Relaxed point defects in Bi2O2S (Pnnm)

Each is one defect in a periodic cell, named by the atoms that it adds and removes. Nearby atoms may have rearranged, and its site needn't be the most stable one. Unless it was free, the lattice is the bulk crystal's, which may come from another functional.

Mg in place of one Bi atom (Bi31MgO32S16, charge +3), loosely relaxed in HSE06:
80
Lattice="-7.8404 0 7.6979 -7.8404 0 -7.6979 0 -11.9647 0" pbc="T T T"
O -8.111 -3.093 -5.968
Bi -9.286 -10.306 -5.768
Bi -6.312 -1.838 -5.792
O -7.46 -9.056 -5.727
O -9.431 -8.919 -3.858
O -10.098 -2.994 -3.872
O -6.204 -3.033 -3.858
O -5.514 -8.939 -3.835
Bi -7.459 -7.855 -3.828
Bi -11.332 -7.812 -3.816
Bi -4.224 -4.157 -3.754
S -3.96 -0.112 -3.761
S -7.904 -0.031 -3.798
Bi -8.337 -4.298 -3.699
O -7.489 -8.963 -1.962
S -9.85 -5.844 -1.965
O -12.012 -2.919 -1.97
O -4.276 -2.927 -1.951
Bi -6.345 -1.722 -2.007
Bi -10.245 -1.593 -1.97
Bi -13.246 -10.287 -1.863
Bi -5.398 -10.24 -1.884
O -11.436 -8.966 -1.938
O -3.566 -9.005 -1.896
O -8.174 -2.955 -1.919
Bi -2.489 -1.646 -1.873
Bi -9.265 -10.269 -1.841
S -13.713 -5.975 -1.788
S -5.996 -5.881 -1.824
S -2.083 -5.738 -1.835
S -11.602 -11.911 0.008
S -3.829 -11.911 0.001
S -15.518 -11.743 0.024
S -7.735 -11.737 0.007
O -13.322 -9.049 0.018
O -1.562 -8.972 0.022
O -9.472 -8.937 0.009
O -5.523 -8.922 0.019
Mg -15.28 -8.491 0.012
Bi -11.309 -7.809 0.016
Bi -3.395 -7.79 0.031
Bi -7.292 -7.621 0.047
Bi -4.563 -4.316 0.018
Bi -0.841 -4.345 0.022
Bi -8.269 -4.179 0.032
Bi -11.946 -4.099 -0.028
O -13.775 -2.919 0.017
O -10.113 -2.883 0.018
O -6.25 -2.942 0.032
O -2.405 -2.925 0.028
S -14.495 -6.05 0.051
Bi -13.26 -10.265 1.901
Bi -9.251 -10.285 1.872
Bi -5.419 -10.228 1.927
O -3.574 -8.996 1.948
S -5.984 -5.905 1.903
S -2.034 -5.773 1.882
Bi -2.436 -1.685 1.945
O -7.479 -8.988 1.986
O -11.459 -8.935 1.97
S -9.904 -5.843 1.979
O -12.029 -2.972 2.004
O -8.178 -2.946 1.975
O -4.268 -2.912 2.003
Bi -6.338 -1.717 2.042
Bi -10.256 -1.645 2.032
Bi -8.31 -4.287 3.795
Bi -4.254 -4.141 3.812
S -3.922 -0.071 3.818
S -7.915 -0.02 3.819
O -9.452 -8.96 3.887
O -5.519 -8.956 3.864
Bi -11.303 -7.817 3.872
Bi -7.443 -7.845 3.911
O -10.113 -3 3.925
O -6.214 -3.016 3.898
Bi -9.291 -10.311 5.795
O -7.477 -9.068 5.77
Bi -6.325 -1.831 5.858
O -8.093 -3.135 5.982

Mg in place of one Bi atom (Bi31MgO32S16, charge +2, atomic moments summing to 0.7 μB), loosely relaxed in HSE06:
80
Lattice="-7.8404 0 7.6979 -7.8404 0 -7.6979 0 -11.9647 0" pbc="T T T"
Bi -9.312 -10.295 -5.755
O -8.18 -2.997 -5.776
Bi -6.342 -1.794 -5.774
O -7.467 -9.079 -5.724
O -6.187 -3.015 -3.855
S -11.746 -0.031 -3.859
O -9.423 -8.906 -3.844
O -5.521 -8.937 -3.843
Bi -11.301 -7.754 -3.832
Bi -7.439 -7.843 -3.836
Bi -4.241 -4.167 -3.761
O -10.136 -2.978 -3.843
S -3.95 -0.066 -3.791
S -7.888 -0.042 -3.807
Bi -8.344 -4.252 -3.747
O -7.496 -8.944 -1.96
Bi -6.337 -1.71 -1.986
Bi -13.221 -10.283 -1.908
Bi -9.274 -10.242 -1.858
Bi -5.368 -10.223 -1.871
O -11.408 -8.996 -1.939
O -3.556 -8.98 -1.901
S -9.889 -5.847 -1.935
S -2.104 -5.821 -1.895
O -4.251 -2.957 -1.941
O -12.043 -2.899 -1.929
O -8.165 -2.944 -1.922
Bi -2.418 -1.692 -1.896
Bi -10.26 -1.59 -1.938
S -13.72 -6.015 -1.764
S -5.988 -5.888 -1.829
S -3.862 -11.872 0.007
S -15.639 -11.84 0.021
S -7.766 -11.813 0.018
O -13.309 -9.124 0.014
O -9.458 -8.959 0.016
O -1.554 -8.97 0.025
O -5.526 -8.91 0.024
Mg -15.255 -8.566 0.018
Bi -11.3 -7.833 0.03
Bi -3.332 -7.716 0.035
Bi -4.49 -4.275 0.012
Bi -0.685 -4.278 0.023
Bi -8.264 -4.184 0.01
Bi -12 -4.086 -0.028
O -13.981 -3 0.011
O -10.114 -2.909 0.014
O -6.232 -2.94 0.026
O -2.373 -2.923 0.023
S -11.66 -0.014 0.019
Bi -7.277 -7.614 0.05
S -14.283 -6.267 0.141
Bi -13.227 -10.281 1.944
Bi -9.257 -10.269 1.899
Bi -5.384 -10.214 1.912
S -9.949 -5.857 1.947
S -5.979 -5.907 1.925
S -2.076 -5.831 1.937
O -12.066 -2.951 1.949
Bi -2.401 -1.687 1.943
O -11.433 -8.974 1.974
O -7.484 -8.981 1.992
O -3.559 -8.974 1.96
O -8.172 -2.937 1.962
O -4.248 -2.926 1.983
Bi -6.342 -1.704 2.013
Bi -10.283 -1.632 1.978
Bi -8.311 -4.245 3.792
Bi -4.26 -4.145 3.798
S -7.907 -0.032 3.835
O -9.447 -8.947 3.88
O -5.523 -8.949 3.877
Bi -11.276 -7.765 3.892
Bi -7.431 -7.838 3.915
O -10.156 -3.003 3.882
O -6.2 -3.005 3.889
Bi -9.318 -10.305 5.793
O -7.482 -9.09 5.772
O -8.187 -2.996 5.793
Bi -6.355 -1.789 5.832

Mg in place of one Bi atom (Bi31MgO32S16, charge +1), relaxed in HSE06:
80
Lattice="-7.8404 0 7.6979 -7.8404 0 -7.6979 0 -11.9647 0" pbc="T T T"
Bi -9.324 -10.295 -5.767
O -8.169 -3.008 -5.802
Bi -6.352 -1.796 -5.771
O -7.466 -9.108 -5.726
O -10.136 -3.003 -3.859
O -6.165 -2.997 -3.861
O -5.541 -8.971 -3.836
O -9.431 -8.918 -3.847
Bi -7.441 -7.87 -3.836
Bi -11.308 -7.76 -3.829
Bi -4.235 -4.162 -3.783
S -7.898 -0.079 -3.836
S -3.948 -0.034 -3.804
Bi -8.368 -4.307 -3.721
O -11.414 -9.022 -1.953
S -9.858 -5.8 -1.971
O -12.042 -2.908 -1.951
Bi -6.33 -1.725 -2.012
Bi -10.27 -1.586 -1.956
Bi -13.243 -10.296 -1.942
Bi -5.357 -10.218 -1.865
O -3.562 -8.965 -1.894
O -7.514 -8.944 -1.948
S -2.124 -5.882 -1.945
O -8.146 -2.961 -1.928
O -4.252 -2.962 -1.946
Bi -2.386 -1.716 -1.881
Bi -9.296 -10.227 -1.828
S -5.993 -5.897 -1.828
S -13.762 -5.997 -1.608
Bi -12.039 -4.123 -0.061
S -0.002 -11.877 -0.002
S -7.767 -11.793 0.039
S -3.852 -11.83 0.024
O -13.297 -9.179 -0.006
O -9.497 -8.963 0.013
O -5.541 -8.894 0.027
O -1.533 -8.942 0.032
Mg -15.218 -8.489 0.034
Bi -11.414 -7.852 0.036
Bi -3.313 -7.689 0.032
Bi -4.457 -4.266 0.007
Bi -0.57 -4.295 0.014
Bi -8.27 -4.179 0.01
O -13.996 -2.997 -0.02
O -10.108 -2.915 0.006
O -6.219 -2.941 0.027
O -2.369 -2.941 0.002
S -11.652 -0.049 -0.008
Bi -7.286 -7.593 0.054
S -14.157 -6.266 0.422
Bi -9.259 -10.237 1.898
Bi -5.403 -10.198 1.894
S -5.984 -5.908 1.913
S -2.115 -5.809 1.93
O -12.074 -2.951 1.933
Bi -2.361 -1.732 1.917
Bi -10.293 -1.637 1.934
Bi -13.23 -10.294 1.985
O -11.454 -8.976 1.966
O -3.568 -8.967 1.963
O -7.496 -8.942 1.998
S -9.947 -5.852 1.963
O -8.168 -2.929 1.964
O -4.243 -2.945 1.975
Bi -6.321 -1.718 2.003
S -7.878 -11.95 3.841
Bi -8.318 -4.237 3.796
Bi -4.257 -4.169 3.796
S -3.909 -0.058 3.834
O -9.44 -8.913 3.888
O -5.526 -8.942 3.881
Bi -7.426 -7.81 3.95
Bi -11.255 -7.718 3.91
O -10.168 -2.998 3.875
O -6.193 -3.011 3.877
O -8.208 -2.931 5.739
Bi -9.313 -10.297 5.801
O -7.477 -9.082 5.79
Bi -6.357 -1.773 5.795

Mg in place of one Bi atom (Bi31MgO32S16, atomic moments summing to 0.6 μB), loosely relaxed in HSE06:
80
Lattice="-7.8404 0 7.6979 -7.8404 0 -7.6979 0 -11.9647 0" pbc="T T T"
Bi -9.284 -10.27 -5.803
O -7.452 -9.094 -5.764
O -8.177 -2.999 -5.787
Bi -6.341 -1.783 -5.75
O -5.527 -8.958 -3.858
O -9.424 -8.903 -3.874
Bi -7.397 -7.813 -3.894
Bi -11.266 -7.725 -3.86
O -10.157 -3.026 -3.874
O -6.19 -3.008 -3.858
S -7.902 -0.055 -3.872
Bi -8.354 -4.296 -3.774
Bi -4.262 -4.191 -3.81
S -3.978 -0.067 -3.822
O -7.509 -8.937 -1.97
S -9.89 -5.823 -1.98
O -4.252 -2.974 -1.957
Bi -6.333 -1.737 -1.987
Bi -13.252 -10.252 -1.949
Bi -9.285 -10.213 -1.871
Bi -5.354 -10.221 -1.88
O -11.415 -9.001 -1.936
O -3.559 -8.968 -1.907
S -5.987 -5.924 -1.888
S -2.144 -5.875 -1.949
O -12.091 -2.958 -1.947
O -8.16 -2.967 -1.95
Bi -2.357 -1.757 -1.895
Bi -10.31 -1.656 -1.93
S -13.909 -6 -1.529
S -0.02 -11.904 -0.001
S -7.799 -11.827 0.004
S -3.867 -11.833 0.001
O -13.295 -9.1 0.005
O -9.481 -8.964 0.004
O -5.547 -8.913 0.004
O -1.492 -8.86 0.024
Mg -15.146 -8.242 0.04
Bi -11.413 -7.829 0.021
Bi -3.319 -7.673 0.022
Bi -7.297 -7.631 0.013
Bi -4.41 -4.255 -0.013
Bi -0.399 -4.32 -0.012
Bi -12.172 -4.236 -0.045
Bi -8.296 -4.194 -0.011
O -14.048 -3.022 -0.009
O -2.342 -2.983 -0.005
O -10.109 -2.932 -0.004
O -6.211 -2.949 0.001
S -11.695 -0.091 0
S -14.038 -6.119 1.268
Bi -9.272 -10.211 1.897
Bi -5.378 -10.207 1.891
O -3.573 -8.964 1.938
S -5.995 -5.911 1.908
O -12.098 -2.969 1.932
O -8.161 -2.952 1.94
O -4.254 -2.967 1.946
Bi -2.352 -1.766 1.901
Bi -10.321 -1.664 1.904
Bi -13.236 -10.264 1.968
O -11.415 -8.994 1.951
O -7.499 -8.933 1.983
S -9.907 -5.839 1.974
S -2.178 -5.84 1.963
Bi -6.321 -1.732 1.976
Bi -8.327 -4.275 3.757
Bi -4.29 -4.215 3.782
O -6.196 -3.001 3.848
S -3.966 -0.067 3.83
O -5.536 -8.952 3.872
O -9.419 -8.901 3.884
Bi -7.393 -7.779 3.929
Bi -11.251 -7.715 3.904
O -10.16 -3.027 3.872
S -7.881 -0.004 3.877
Bi -6.342 -1.771 5.75
Bi -9.264 -10.251 5.827
O -7.448 -9.036 5.812
O -8.181 -2.976 5.76

Mg in place of one Bi atom (Bi31MgO32S16, charge -1), loosely relaxed in HSE06:
80
Lattice="-7.8404 0 7.6979 -7.8404 0 -7.6979 0 -11.9647 0" pbc="T T T"
Bi -9.28 -10.227 -5.777
O -7.454 -9.007 -5.79
O -8.19 -2.982 -5.785
Bi -6.358 -1.764 -5.768
S -5.926 -5.941 -5.744
S -7.869 -11.949 -3.858
O -9.44 -8.941 -3.864
O -5.514 -8.939 -3.855
Bi -7.31 -7.688 -3.941
Bi -4.442 -4.305 -3.878
O -10.153 -2.998 -3.852
Bi -11.255 -7.719 -3.84
Bi -8.348 -4.261 -3.838
O -6.228 -2.995 -3.846
S -3.953 -0.064 -3.842
Bi -13.239 -10.243 -1.924
Bi -9.268 -10.214 -1.923
Bi -5.388 -10.195 -1.899
O -11.412 -8.983 -1.927
O -7.479 -8.96 -1.918
O -3.558 -8.97 -1.912
S -9.87 -5.897 -1.944
S -5.932 -5.928 -1.94
S -2.031 -5.926 -1.94
O -12.122 -2.977 -1.921
O -8.18 -2.962 -1.925
O -4.285 -2.97 -1.919
Bi -2.443 -1.761 -1.93
Bi -10.308 -1.719 -1.929
Bi -6.332 -1.744 -1.928
S -7.802 -11.87 -0.003
S -3.91 -11.914 -0.002
S -15.6 -11.844 -0.006
O -13.32 -9.039 -0.004
O -9.47 -8.928 -0.002
O -5.533 -8.92 -0.003
O -1.513 -8.878 -0.005
Mg -15.203 -8.306 -0.002
Bi -11.373 -7.767 0.008
Bi -7.363 -7.704 0.003
Bi -3.328 -7.674 0.006
Bi -12.233 -4.267 -0.011
Bi -0.477 -4.322 -0.008
Bi -8.33 -4.23 -0.009
Bi -4.399 -4.245 -0.009
O -14.065 -3.017 0.001
O -10.157 -2.998 0.002
O -6.227 -2.98 0.002
O -2.311 -3.033 -0.001
S -11.75 -0.045 0.003
Bi -13.24 -10.247 1.909
Bi -9.266 -10.218 1.907
Bi -5.384 -10.197 1.887
O -11.413 -8.985 1.931
O -7.479 -8.958 1.921
O -3.558 -8.966 1.914
S -9.866 -5.897 1.943
S -5.937 -5.922 1.943
S -2.039 -5.924 1.945
O -12.125 -2.979 1.917
O -8.179 -2.964 1.921
O -4.283 -2.971 1.917
Bi -2.445 -1.756 1.944
Bi -10.315 -1.718 1.946
Bi -6.337 -1.737 1.947
S -7.871 -11.956 3.849
Bi -8.349 -4.262 3.82
S -3.947 -0.061 3.834
O -9.437 -8.941 3.859
O -5.516 -8.938 3.851
Bi -11.257 -7.721 3.854
Bi -7.315 -7.69 3.948
Bi -4.44 -4.297 3.858
O -10.153 -3.002 3.856
O -6.228 -2.995 3.851
Bi -9.283 -10.228 5.767
O -7.453 -9.009 5.788
S -5.935 -5.942 5.764
O -8.19 -2.982 5.782
Bi -6.358 -1.762 5.782
